Relaxed structures from a DFT study of these cases:
- N on Si's site with added H near the interface of HfO2/SiO2 on Si0.75Ge0.25(001) strained to Si
- N on Si's site near the interface of HfO2/SiO2 on Si0.75Ge0.25(001) strained to Si

They can include metastable forms and reference structures, such as a clean host or a free molecule. Learned potentials proposed many of the starting structures, and made any amorphous part.

A periodic cell (Ge22H5Hf33NO130Si99), relaxed in r2SCAN:
290
Lattice="10.8885 0 0 0 10.8885 0 1.0626 -0.3853 38.1647" pbc="T T T"
O 2.823 2.814 0.086
O 8.293 8.18 0.131
Si 4.035 3.906 0.223
Si 9.464 9.31 0.2
Si 1.583 1.789 0.335
Si 1.986 7.1 0.3
Si 4.053 9.432 0.288
Si 7.192 7.02 0.404
Si 7.491 1.847 0.496
Si 9.13 3.615 0.492
Si 0.231 8.184 1.505
Ge 2.816 0.103 1.553
Si 8.507 0.096 1.64
Si 5.662 2.829 1.611
Si 3.061 5.553 1.645
Ge 5.573 8.22 1.633
Ge 8.29 5.434 1.74
Ge 0.055 2.797 1.769
Si 4.28 1.432 2.941
Ge 1.542 4.259 2.998
Si 9.791 6.839 2.964
Si 1.503 9.571 2.981
Ge 7.001 9.665 2.967
Si 6.893 4.15 3.144
Si 4.318 6.856 3.123
Si 9.754 1.341 3.183
Ge 8.386 8.216 4.345
Si 5.598 0.097 4.373
Ge 2.917 2.79 4.364
Si 8.32 2.76 4.425
Si 0.185 5.558 4.433
Si 2.897 8.256 4.383
Si 0.245 0.007 4.487
Si 5.635 5.534 4.538
Si 1.58 1.421 5.821
Si 6.966 1.409 5.764
Si 4.244 4.149 5.799
Si 9.7 4.149 5.767
Si 1.55 6.899 5.756
Si 7.014 6.928 5.842
Si 4.266 9.626 5.777
Si 9.725 9.56 5.783
Si 11.069 2.8 7.148
Ge 8.328 0.025 7.157
Si 2.963 0.108 7.203
Ge 5.588 2.736 7.155
Ge 2.887 5.533 7.163
Si 8.396 5.552 7.151
Ge 11.057 8.194 7.177
Si 5.638 8.315 7.199
Si 9.753 1.359 8.518
Si 1.515 4.147 8.538
Ge 6.915 4.241 8.498
Si 4.298 6.901 8.516
Si 9.696 6.859 8.604
Ge 1.55 9.618 8.553
Si 4.271 1.442 8.656
Si 6.985 9.644 8.671
Ge 8.515 2.967 9.75
Si 2.942 2.912 9.915
Si 5.519 5.522 9.935
Si 11.102 5.522 9.929
Si 11.05 0.041 9.968
Ge 2.947 8.222 9.952
Si 8.325 8.203 9.981
Si 5.67 0.164 10.104
Si 1.627 1.427 11.145
H 7.603 2.322 11.139
Si 9.771 4.171 11.31
Si 1.569 6.84 11.322
Si 6.947 6.787 11.28
Si 4.372 9.558 11.316
Si 4.394 4.071 11.37
Si 9.673 9.559 11.37
Si 6.736 1.303 12.015
Ge 11.078 2.634 12.544
Ge 3.074 0.18 12.566
Si 2.991 5.505 12.617
Ge 8.184 5.297 12.682
Si 11.077 8.17 12.671
Ge 5.669 8.143 12.763
Si 8.364 -0.116 12.962
N 6.037 2.171 13.399
Ge 1.602 4.057 13.866
Si 1.712 9.562 13.851
Si 9.702 6.729 14.002
Si 9.854 1.278 14.105
Si 4.584 1.377 14.12
Si 6.838 3.674 14.111
Si 4.219 6.828 14.17
Ge 7.018 9.374 14.439
Si 2.809 2.532 15.169
Si 10.9 5.144 15.201
Si 0.688 0.168 15.274
Si 8.712 2.867 15.338
Si 5.771 5.516 15.364
Si 3.279 8.704 15.367
Si 5.069 10.353 15.469
O 1.846 1.279 15.604
Si 8.209 7.597 15.591
O 7.133 6.367 15.707
O 9.766 4.065 15.77
H 0.728 5.796 16.318
O 3.096 3.301 16.569
O 8.236 2.092 16.701
O 11.278 10.315 16.713
O 5.103 5.314 16.847
O 2.459 8.592 16.823
H 5.309 -0.169 16.896
O 8.796 7.865 17.109
Si 1.276 9.334 17.674
O 6.531 3.516 18.015
Si 2.626 3.307 18.113
Si 7.898 2.659 18.176
O 1.106 3.908 18.245
O 10.08 5.838 18.197
Si 5.339 4.581 18.262
Si 9.759 7.415 18.346
O 11.145 8.243 18.3
O 2.689 1.805 18.686
O 9.268 3.398 18.678
O 3.871 4.111 18.81
Si 10.546 4.417 18.834
O 1.958 10.174 18.883
O 7.44 1.477 19.154
O 5.959 5.521 19.431
Si 2.078 0.696 19.678
O 9.001 7.684 19.786
O 0.585 1.24 20.051
O 6.675 10.033 20.148
Si 7.544 0.505 20.424
O 10.77 4.662 20.406
O 9.143 0.218 20.587
O 2.949 0.544 21.028
Si 6.393 5.151 20.951
Si 10.402 0.994 21.21
O 7.839 4.495 21.227
Si 9.202 7.948 21.378
Hf 6.002 8.765 21.478
O 5.292 4.123 21.594
O 6.387 6.624 21.654
O 10.371 8.913 21.736
O 7.101 1.162 21.823
O 3.258 5.723 21.822
Hf 9.72 4.421 21.992
O 4.147 8.198 22.035
O 10.032 2.373 22.06
O 9.329 6.539 22.235
O 7.864 8.529 22.211
O 2.858 3.107 22.324
Si 3.896 4.33 22.35
O 1.551 7.658 22.31
O 11.052 0.241 22.494
Si 3.017 7.15 22.527
O 5.394 10.245 22.74
Hf 3.152 1.002 22.942
O 11.292 4.778 23.309
Hf 0.694 9.197 23.279
O 2.586 9.922 23.445
Hf 7.584 6.602 23.485
Hf 6.582 0.814 23.704
O 4.907 1.925 23.741
O 1.593 1.782 23.89
O 3.843 4.566 24.009
O 6.47 4.978 23.979
Hf 10.438 1.506 24.114
O 8.86 4.831 24.11
O 8.412 1.952 24.173
O 3.348 7.175 24.204
O 5.88 7.585 24.186
Hf 1.847 3.796 24.332
Hf 4.436 9.162 24.285
O 11.461 7.797 24.818
Hf 10.429 6.001 24.892
O 8.726 7.42 24.942
O 10.634 10.57 24.893
Hf 5.039 5.895 25.141
O 6.215 10.115 25.059
O 3.713 0.308 25.214
Hf 7.503 3.576 25.173
O 11 3.038 25.417
O 1.378 5.449 25.627
O 6.58 1.642 25.709
Hf 4.539 2.172 25.875
O 2.715 2.982 26.061
O 5.586 3.983 26.091
Hf 2.153 7.288 26.17
O 3.711 8.743 26.187
O 6.693 6.251 26.482
O 3.758 5.996 26.667
O 8.598 9.745 26.68
O 9.787 5.971 26.767
Hf 6.815 -0.268 26.922
Hf 8.295 7.561 26.938
Hf 10.517 10.394 26.949
O 1.451 0.749 27.01
O 1.277 9.094 27.026
O 7.993 3.735 27.066
Hf 3.016 10.448 27.059
O 9.919 1.427 27.197
Hf 0.935 2.689 27.317
O 4.684 0.868 27.511
O 6.489 8.794 27.72
Hf 6.505 4.895 28.051
O 1.938 6.877 28.229
O 9.972 7.924 28.173
O 7.26 1.112 28.355
O 10.386 3.892 28.36
Hf 8.872 2.474 28.537
O 2.237 3.767 28.48
O 4.9 3.652 28.617
Hf 3.377 5.447 28.654
O 8.02 6.153 28.704
Hf 9.953 5.835 28.908
O 5.22 6.369 29.009
O 2.767 9.697 29.023
O 10.614 10.311 29.035
Hf 0.831 8.492 29.135
Hf 5.59 1.861 29.364
O 0.917 1.846 29.508
O 7.294 3.451 29.561
Hf 5.758 8.31 29.55
O 5.4 10.468 29.82
O 3.721 1.49 30.057
O 11.061 6.922 30.273
O 9.271 1.863 30.434
Hf 2.346 2.951 30.363
O 2.893 5.096 30.54
O 7.376 8.197 30.527
Hf 10.891 0.471 30.745
Hf 3.594 10.345 30.677
O 9.531 4.652 30.891
O 4.393 8.454 31.048
O 0.918 9.346 31.045
O 5.842 2.492 31.397
Hf 7.92 3.231 31.552
O 1.938 0.845 31.762
O 1.044 3.673 31.815
Si 10.566 4.492 32.112
Si 7.703 8.393 32.098
O 3.492 3.368 32.231
O 7.063 4.917 32.227
Hf 11.156 7.856 32.3
O 9.873 0.08 32.44
O 2.383 7.2 32.419
O 9.163 7.829 32.362
O 7.455 9.939 32.48
Hf 2.504 5.172 32.62
Si 4.824 2.59 32.673
O 7.797 1.695 32.787
O 11.225 5.801 32.779
O 6.488 7.579 32.908
O 3.204 9.828 32.859
O 4.254 1.108 33.049
Si 8.4 0.236 33.086
O 4.712 5.931 33.097
Hf 4.045 7.941 33.117
Si 2.741 0.467 33.151
O 9.739 3.582 33.212
Si 6.362 5.926 33.242
O 5.431 3.318 34.002
O 11.187 8.72 34.086
O 1.915 0.778 34.468
O 2.424 5.189 34.584
O 8.249 0.064 34.712
O 7.174 5.832 34.657
Si 9.962 3.435 34.873
O 3.404 7.602 34.974
O 11.49 2.885 35.208
O 8.769 2.51 35.414
O 9.625 4.916 35.414
O 9.245 7.473 35.394
O 3.472 2.547 35.48
Si 5.099 2.804 35.531
Si 10.744 8.142 35.519
Si 1.941 1.965 35.584
Si 8.476 6.063 35.613
Si 2.424 6.445 35.602
Si 7.788 1.243 35.717
O 6.176 1.57 35.671
O 11.805 6.978 35.883
O 5.43 3.807 36.777
O 10.802 9.223 36.764
O 1.843 1.285 37.051
O 2.833 5.884 37.077
O 7.863 5.998 37.116
O 8.108 0.791 37.226
H 5.768 9.624 37.247
H 10.69 3.667 37.338
O 3.998 7.954 37.972

A periodic cell (Ge22H5Hf33NO130Si99), relaxed in r2SCAN:
290
Lattice="10.8885 0 0 0 10.8885 0 1.0626 -0.3853 38.1647" pbc="T T T"
O 2.808 2.82 0.079
O 8.279 8.186 0.123
Si 4.021 3.909 0.225
Si 9.451 9.315 0.202
Si 1.569 1.794 0.333
Si 1.971 7.103 0.304
Si 4.038 9.438 0.289
Si 7.18 7.025 0.402
Si 7.473 1.848 0.502
Si 9.113 3.618 0.496
Si 0.213 8.186 1.509
Ge 2.801 0.109 1.553
Si 8.49 0.095 1.644
Si 5.642 2.829 1.616
Si 3.044 5.553 1.648
Ge 5.56 8.225 1.631
Ge 8.277 5.442 1.741
Ge 10.929 2.8 1.768
Si 4.256 1.437 2.952
Ge 1.526 4.26 3.005
Si 9.773 6.845 2.975
Si 1.486 9.578 2.978
Ge 6.986 9.662 2.977
Si 6.879 4.153 3.14
Si 4.305 6.86 3.119
Si 9.737 1.345 3.183
Si 5.584 0.105 4.375
Ge 2.886 2.788 4.384
Si 8.305 2.767 4.425
Si 0.165 5.557 4.439
Ge 8.365 8.212 4.367
Si 2.884 8.262 4.374
Si 0.228 0.011 4.486
Si 5.62 5.536 4.532
Si 1.536 6.907 5.746
Si 1.532 1.425 5.847
Si 6.948 1.423 5.766
Si 9.682 4.148 5.779
Si 4.237 4.15 5.795
Si 4.25 9.628 5.77
Si 9.706 9.578 5.788
Si 6.999 6.902 5.86
Ge 2.879 5.541 7.144
Si 2.944 0.11 7.194
Ge 8.331 0.069 7.163
Ge 5.585 2.758 7.169
Si 11.002 2.785 7.191
Si 8.36 5.508 7.186
Ge 11.042 8.201 7.165
Si 5.624 8.313 7.187
Si 1.508 4.148 8.503
Si 4.283 6.906 8.506
Ge 1.525 9.63 8.541
Si 4.261 1.438 8.638
Si 9.637 1.435 8.623
Ge 6.95 4.167 8.583
Si 9.681 6.855 8.579
Si 6.967 9.671 8.627
Si 11.02 0.069 9.938
Si 2.932 2.917 9.889
Si 5.516 5.51 9.907
Si 11.083 5.503 9.891
Ge 2.922 8.222 9.934
Si 8.339 8.259 9.924
Si 5.669 0.169 10.084
Ge 8.168 2.702 10.116
Si 1.605 1.443 11.117
Si 9.751 4.077 11.201
Si 6.907 6.882 11.197
Si 1.55 6.821 11.294
Si 4.359 9.564 11.281
Si 4.385 4.072 11.351
Si 9.677 9.586 11.354
Si 6.842 1.429 11.828
Ge 8.518 5.659 12.425
Ge 3.066 0.198 12.51
Ge 11.083 2.659 12.539
Si 2.984 5.504 12.593
Si 11.13 8.228 12.633
Ge 5.655 8.172 12.755
Si 8.339 -0.071 12.899
H 7.358 4.538 13.206
N 6.032 2.143 13.338
Si 1.746 9.596 13.827
Ge 1.618 4.057 13.859
Si 4.577 1.348 14.043
Si 9.861 1.27 14.065
Si 4.206 6.832 14.141
Si 9.821 6.847 14.056
Si 6.71 3.502 14.256
Ge 7.025 9.401 14.408
Si 2.834 2.526 15.148
Si 0.696 0.182 15.249
Si 10.92 5.139 15.192
Si 8.735 2.832 15.332
Si 5.738 5.522 15.362
Si 3.284 8.711 15.355
Si 5.069 10.359 15.436
O 1.851 1.294 15.595
O 7.165 6.315 15.566
Si 8.191 7.604 15.565
O 9.73 4.094 15.71
H 0.73 5.756 16.338
O 3.136 3.293 16.552
O 8.287 2.071 16.711
O 11.272 10.331 16.685
O 2.447 8.604 16.802
H 5.299 -0.124 16.855
O 5.126 5.391 16.871
O 8.74 7.819 17.106
Si 1.26 9.347 17.651
O 6.565 3.544 17.941
Si 2.652 3.302 18.095
Si 7.92 2.673 18.168
O 1.133 3.914 18.232
O 10.098 5.84 18.195
Si 5.367 4.592 18.253
Si 9.741 7.411 18.332
O 11.113 8.26 18.256
O 2.699 1.802 18.673
O 9.291 3.407 18.669
O 3.904 4.101 18.79
Si 10.574 4.423 18.832
O 1.937 10.179 18.868
O 7.425 1.522 19.166
O 5.991 5.505 19.434
Si 2.079 0.699 19.669
O 8.997 7.684 19.777
O 0.593 1.258 20.047
O 6.68 10.054 20.144
Si 7.546 0.527 20.422
O 10.794 4.663 20.403
O 9.147 0.244 20.566
O 2.95 0.544 21.017
Si 6.409 5.151 20.961
Si 10.407 1.008 21.204
O 7.854 4.496 21.235
Si 9.208 7.955 21.368
Hf 6.011 8.778 21.473
O 5.302 4.127 21.598
O 6.398 6.631 21.649
O 10.382 8.919 21.715
O 7.11 1.173 21.826
O 3.27 5.729 21.816
Hf 9.738 4.433 21.991
O 4.157 8.204 22.022
O 10.04 2.385 22.058
O 9.337 6.549 22.228
O 7.874 8.54 22.203
O 2.867 3.113 22.317
Si 3.904 4.337 22.348
O 1.561 7.665 22.299
O 11.048 0.246 22.486
Si 3.027 7.158 22.519
O 5.4 10.253 22.736
Hf 3.158 1.008 22.933
O 11.304 4.791 23.307
Hf 0.7 9.202 23.267
O 2.59 9.928 23.436
Hf 7.593 6.613 23.483
Hf 6.588 0.821 23.706
O 4.912 1.931 23.737
O 1.599 1.787 23.88
O 3.848 4.573 24.006
O 6.48 4.989 23.975
Hf 10.443 1.511 24.111
O 8.87 4.839 24.106
O 8.418 1.959 24.172
O 3.357 7.184 24.195
O 5.888 7.595 24.181
Hf 1.854 3.801 24.332
Hf 4.441 9.171 24.283
O 11.47 7.803 24.808
Hf 10.436 6.009 24.893
O 8.734 7.429 24.939
O 10.64 10.574 24.887
Hf 5.046 5.904 25.137
O 6.219 10.122 25.058
O 3.717 0.314 25.208
Hf 7.51 3.585 25.17
O 11.007 3.044 25.411
O 1.385 5.455 25.626
O 6.585 1.65 25.707
Hf 4.545 2.178 25.873
O 2.72 2.987 26.057
O 5.591 3.991 26.083
Hf 2.159 7.295 26.167
O 3.716 8.751 26.183
O 6.698 6.258 26.477
O 3.765 6.004 26.662
O 8.601 9.752 26.677
O 9.792 5.979 26.765
Hf 6.818 -0.262 26.923
Hf 8.3 7.569 26.938
Hf 10.521 10.402 26.945
O 1.454 0.756 27.004
O 1.281 9.1 27.021
O 7.998 3.743 27.061
Hf 3.018 10.455 27.056
O 9.922 1.435 27.192
Hf 0.938 2.696 27.317
O 4.689 0.873 27.506
O 6.493 8.8 27.718
Hf 6.509 4.902 28.047
O 1.945 6.886 28.225
O 9.974 7.932 28.171
O 7.263 1.119 28.352
O 10.389 3.899 28.357
Hf 8.876 2.48 28.535
O 2.24 3.773 28.476
O 4.904 3.658 28.608
Hf 3.38 5.453 28.651
O 8.023 6.161 28.701
Hf 9.955 5.841 28.908
O 5.224 6.375 29.006
O 2.769 9.707 29.02
O 10.618 10.319 29.029
Hf 0.834 8.498 29.133
Hf 5.593 1.869 29.363
O 0.918 1.853 29.502
Hf 5.759 8.316 29.549
O 7.297 3.459 29.557
O 5.403 10.476 29.817
O 3.722 1.499 30.051
O 11.065 6.928 30.269
O 9.274 1.871 30.43
Hf 2.346 2.958 30.361
O 2.895 5.103 30.536
O 7.376 8.203 30.525
Hf 10.892 0.478 30.742
Hf 3.598 10.354 30.675
O 9.531 4.661 30.886
O 4.393 8.463 31.045
O 0.916 9.353 31.042
O 5.841 2.502 31.393
Hf 7.921 3.239 31.551
O 1.939 0.853 31.756
O 1.043 3.681 31.81
Si 10.566 4.501 32.109
Si 7.703 8.399 32.096
O 3.49 3.374 32.227
O 7.061 4.925 32.222
Hf 11.156 7.865 32.301
O 9.872 0.088 32.436
O 2.383 7.208 32.416
O 9.163 7.833 32.357
O 7.456 9.944 32.477
Hf 2.504 5.179 32.619
Si 4.823 2.598 32.67
O 7.796 1.7 32.78
O 11.225 5.809 32.777
O 6.487 7.585 32.905
O 3.202 9.835 32.855
O 4.254 1.114 33.041
Si 8.399 0.243 33.084
Si 2.739 0.474 33.146
O 4.71 5.939 33.093
Hf 4.043 7.948 33.118
O 9.735 3.59 33.206
Si 6.36 5.932 33.239
O 5.427 3.325 34.001
O 11.181 8.729 34.085
O 1.911 0.786 34.461
O 2.424 5.197 34.581
O 8.247 0.072 34.709
O 7.17 5.837 34.653
Si 9.957 3.442 34.871
O 3.401 7.608 34.972
O 11.485 2.892 35.201
O 8.763 2.517 35.408
O 9.621 4.923 35.41
O 9.24 7.479 35.389
O 3.467 2.551 35.473
Si 5.093 2.809 35.531
Si 10.738 8.149 35.519
Si 1.935 1.971 35.58
Si 8.471 6.069 35.611
Si 2.42 6.451 35.602
Si 7.783 1.25 35.716
O 6.171 1.575 35.665
O 11.8 6.984 35.875
O 5.421 3.81 36.778
O 10.795 9.227 36.765
O 1.834 1.29 37.045
O 2.824 5.89 37.077
O 7.855 6.002 37.112
O 8.101 0.799 37.224
H 5.749 9.626 37.245
H 10.668 3.663 37.337
O 3.981 7.958 37.977

A periodic cell (Ge22H5Hf33NO130Si99, charge -1, net moment 1 μB), relaxed in r2SCAN:
290
Lattice="10.8885 0 0 0 10.8885 0 1.0626 -0.3853 38.1647" pbc="T T T"
O 2.851 2.747 0.058
O 8.328 8.108 0.115
Si 4.055 3.845 0.234
Si 9.485 9.251 0.217
Si 1.605 1.73 0.334
Si 2.01 7.04 0.307
Si 4.087 9.363 0.289
Si 7.217 6.961 0.416
Si 7.513 1.78 0.494
Si 9.155 3.546 0.493
Ge 2.843 0.035 1.543
Si 0.257 8.118 1.511
Si 8.522 0.028 1.647
Si 5.689 2.753 1.603
Ge 5.602 8.158 1.645
Ge 8.317 5.365 1.738
Si 3.075 5.485 1.651
Ge 0.082 2.733 1.774
Si 4.317 1.352 2.938
Ge 1.571 4.184 3.016
Si 9.827 6.759 2.971
Si 1.542 9.497 2.979
Ge 7.037 9.586 2.986
Si 6.931 4.056 3.133
Si 4.35 6.78 3.124
Si 9.784 1.266 3.183
Si 5.628 0.016 4.382
Ge 2.963 2.712 4.363
Si 8.366 2.687 4.437
Ge 8.419 8.123 4.358
Si 2.93 8.177 4.389
Si 5.662 5.428 4.515
Si 0.215 5.48 4.455
Si 0.283 10.82 4.476
Si 1.627 1.34 5.804
Si 6.992 1.342 5.762
Si 4.269 4.082 5.812
Si 9.756 4.057 5.803
Si 1.59 6.82 5.775
Si 7.058 6.774 5.82
Si 4.315 9.521 5.788
Si 9.767 9.486 5.77
Ge 8.382 -0.033 7.125
Si 3.004 0.033 7.188
Si 0.281 2.718 7.164
Ge 5.629 2.691 7.161
Si 8.411 5.425 7.194
Ge 2.917 5.457 7.207
Ge 0.2 8.118 7.178
Si 5.662 8.109 7.16
Si 9.806 1.332 8.477
Si 7.041 9.443 8.505
Ge 1.61 9.533 8.538
Si 4.32 1.368 8.632
Si 1.604 4.057 8.627
Ge 6.988 4.088 8.586
Si 4.355 6.749 8.612
Si 9.749 6.75 8.599
Si 5.728 -0.075 9.847
Si 11.087 -0.018 9.894
Ge 8.429 2.646 9.879
Si 8.378 8.126 9.931
Si 3.077 2.834 10.041
Si 11.101 5.407 9.978
Ge 2.992 8.155 9.976
Si 5.574 5.336 10.069
Si 1.581 1.409 11.111
Si 7.174 1.131 11.215
Si 9.658 4.081 11.291
Si 1.593 6.769 11.333
Si 6.954 6.795 11.256
Si 9.765 9.477 11.305
Si 4.392 9.582 11.29
Si 4.446 3.981 11.749
H 6.311 1.997 12.035
Ge 3.081 0.257 12.508
Ge 11.047 2.644 12.527
Ge 8.158 5.353 12.692
Ge 5.679 8.182 12.729
Si 11.142 8.158 12.674
Si 8.421 -0.129 12.753
Si 2.967 5.538 12.778
N 5.199 3.165 13.287
Si 1.673 9.704 13.83
Ge 1.456 4.109 13.912
Si 9.72 1.321 14.034
Si 4.373 1.723 14.026
Si 9.631 6.842 13.994
Si 6.567 3.985 14.133
Si 4.197 7.011 14.218
Ge 7.017 9.542 14.308
Si 2.594 2.578 15.239
Si 8.448 2.899 15.208
Si 10.69 5.172 15.169
Si 0.528 0.233 15.275
Si 3.289 8.952 15.332
Si 5.109 10.67 15.277
Si 5.755 5.792 15.466
O 9.485 4.122 15.642
Si 8.197 7.83 15.592
O 1.59 1.389 15.755
O 7.057 6.698 15.877
H 0.514 5.711 16.344
O 8.045 2.163 16.626
O 3.023 3.368 16.6
H 5.407 0.142 16.696
O 11.155 10.284 16.678
O 2.506 8.784 16.813
O 5.046 5.497 16.919
O 8.866 8.076 17.092
Si 1.251 9.413 17.645
O 6.411 3.58 18.044
Si 7.791 2.73 18.114
Si 2.551 3.416 18.135
O 1.018 3.99 18.244
O 9.98 5.928 18.201
Si 5.258 4.69 18.285
Si 9.764 7.527 18.328
O 11.208 8.261 18.316
O 9.174 3.475 18.588
O 2.646 1.935 18.758
O 3.779 4.25 18.831
Si 10.444 4.491 18.796
O 1.879 10.298 18.856
O 7.411 1.539 19.127
O 5.912 5.593 19.469
Si 2.017 0.789 19.684
O 8.997 7.796 19.775
O 11.413 1.328 20.071
O 6.631 10.102 20.144
Si 7.494 0.583 20.406
O 10.665 4.696 20.379
O 9.088 0.283 20.612
O 2.882 0.592 21.037
Si 6.351 5.196 20.973
Si 10.352 1.054 21.227
O 7.793 4.538 21.258
Si 9.17 8.009 21.372
Hf 5.972 8.814 21.457
O 5.252 4.162 21.608
O 6.348 6.669 21.682
O 7.035 1.241 21.805
O 3.223 5.77 21.828
O 10.333 8.967 21.768
Hf 9.68 4.473 21.995
O 9.99 2.426 22.092
O 4.124 8.244 22.059
O 9.288 6.593 22.223
O 7.824 8.583 22.203
O 2.813 3.156 22.335
O 1.523 7.709 22.317
Si 3.855 4.376 22.355
O 11.013 0.293 22.503
Si 2.986 7.196 22.536
O 5.373 10.283 22.733
Hf 3.112 1.043 22.94
O 11.264 4.829 23.311
Hf 0.665 9.247 23.292
Hf 7.554 6.646 23.487
O 2.559 9.967 23.453
Hf 6.549 0.861 23.689
O 4.868 1.963 23.744
O 1.561 1.819 23.901
O 3.81 4.61 24.014
O 6.443 5.016 23.981
Hf 10.405 1.546 24.126
O 8.831 4.877 24.118
O 8.378 1.986 24.177
O 3.319 7.214 24.211
O 5.856 7.62 24.213
Hf 1.816 3.835 24.334
Hf 4.416 9.2 24.282
O 11.438 7.836 24.826
Hf 10.405 6.041 24.896
O 8.705 7.46 24.947
O 10.61 10.604 24.898
O 6.198 10.153 25.048
Hf 5.015 5.928 25.146
O 3.693 0.338 25.226
Hf 7.475 3.614 25.174
O 10.972 3.081 25.423
O 1.354 5.486 25.632
O 6.549 1.677 25.706
Hf 4.513 2.198 25.88
O 2.689 3.015 26.061
O 5.561 4.015 26.092
Hf 2.134 7.321 26.171
O 3.694 8.775 26.191
O 6.679 6.271 26.487
O 3.736 6.026 26.67
O 8.579 9.771 26.685
O 9.763 5.998 26.771
Hf 6.793 -0.244 26.913
Hf 8.274 7.586 26.943
O 1.434 0.774 27.01
O 1.259 9.119 27.033
Hf 10.499 10.418 26.952
O 7.973 3.756 27.066
Hf 2.999 10.473 27.068
O 9.903 1.451 27.192
Hf 0.918 2.714 27.317
O 4.671 0.888 27.515
O 6.47 8.816 27.714
Hf 6.488 4.913 28.053
O 1.925 6.905 28.234
O 9.949 7.945 28.183
O 7.247 1.131 28.347
O 10.368 3.913 28.359
Hf 8.856 2.493 28.537
O 2.219 3.791 28.478
O 4.884 3.666 28.616
Hf 3.356 5.471 28.654
O 7.999 6.17 28.711
Hf 9.932 5.852 28.913
O 5.202 6.386 29.007
O 2.75 9.719 29.032
O 10.599 10.332 29.035
Hf 0.811 8.508 29.141
Hf 5.579 1.877 29.363
O 0.906 1.865 29.505
Hf 5.746 8.324 29.548
O 7.28 3.466 29.563
O 5.395 10.481 29.82
O 3.71 1.502 30.051
O 11.049 6.929 30.271
O 9.26 1.876 30.428
Hf 2.341 2.965 30.358
O 2.889 5.105 30.54
O 7.363 8.192 30.524
Hf 10.883 0.485 30.745
Hf 3.593 10.358 30.683
O 9.52 4.66 30.893
O 4.386 8.463 31.045
O 0.893 9.353 31.048
O 5.832 2.5 31.394
Hf 7.911 3.236 31.556
O 1.929 0.845 31.756
O 1.036 3.678 31.808
Si 10.557 4.493 32.114
Si 7.692 8.393 32.093
O 3.484 3.369 32.228
O 7.055 4.923 32.225
Hf 11.146 7.86 32.309
O 9.861 0.087 32.431
O 2.375 7.201 32.416
O 9.153 7.833 32.356
O 7.444 9.943 32.456
Hf 2.494 5.173 32.621
Si 4.815 2.59 32.673
O 7.784 1.693 32.777
O 11.216 5.802 32.779
O 6.482 7.582 32.912
O 3.191 9.824 32.854
O 4.245 1.1 33.025
Si 8.387 0.235 33.075
Si 2.729 0.464 33.147
O 4.708 5.933 33.094
Hf 4.034 7.938 33.124
O 9.735 3.571 33.207
Si 6.358 5.928 33.247
O 5.428 3.302 34.004
O 11.177 8.71 34.094
O 1.907 0.765 34.463
O 2.428 5.174 34.576
O 8.241 0.045 34.694
O 7.17 5.825 34.656
Si 9.962 3.415 34.875
O 3.397 7.586 34.972
O 11.493 2.867 35.197
O 8.77 2.483 35.401
O 9.621 4.896 35.407
O 9.244 7.451 35.388
O 3.473 2.526 35.466
Si 5.101 2.78 35.538
Si 10.742 8.12 35.529
Si 1.942 1.946 35.59
Si 8.474 6.043 35.62
Si 2.424 6.421 35.608
Si 7.791 1.215 35.717
O 6.179 1.543 35.66
O 11.802 6.947 35.864
O 5.44 3.774 36.782
O 10.814 9.187 36.775
O 1.853 1.252 37.045
O 2.834 5.845 37.069
O 7.865 5.961 37.117
O 8.128 0.743 37.209
H 5.805 9.543 37.243
H 10.707 3.589 37.332
O 4.039 7.877 37.966
